Relaxed crystal structures

AlS4 (I41/amd), relaxed in r2SCAN+rVV10:
{"group": "I4_1/amd", "origin": 2, "cell": {"a": 9.863, "c": 4.959}, "sites": [["Al", "4a", 0, 0.75, 0.125], ["S", "16h", 0, 0.069, 0.1559]]}

Li4S (I41/amd), relaxed in r2SCAN+rVV10:
{"group": "I4_1/amd", "origin": 2, "cell": {"a": 7.287, "c": 6.857}, "sites": [["S", "4a", 0, 0.75, 0.125], ["Li", "16h", 0, 0.0677, 0.1874]]}

Li4P (I41/amd), relaxed in r2SCAN:
{"group": "I4_1/amd", "origin": 2, "cell": {"a": 7.658, "c": 6.979}, "sites": [["P", "4a", 0, 0.75, 0.125], ["Li", "16h", 0, 0.0654, 0.1715]]}

Li4Cl (I41/amd), relaxed in r2SCAN:
{"group": "I4_1/amd", "origin": 2, "cell": {"a": 7.543, "c": 7.151}, "sites": [["Cl", "4a", 0, 0.75, 0.125], ["Li", "16h", 0, 0.049, 0.2354]]}

Li4Se (I41/amd), relaxed in r2SCAN:
{"group": "I4_1/amd", "origin": 2, "cell": {"a": 7.602, "c": 7.103}, "sites": [["Se", "4a", 0, 0.75, 0.125], ["Li", "16h", 0, 0.0706, 0.1934]]}
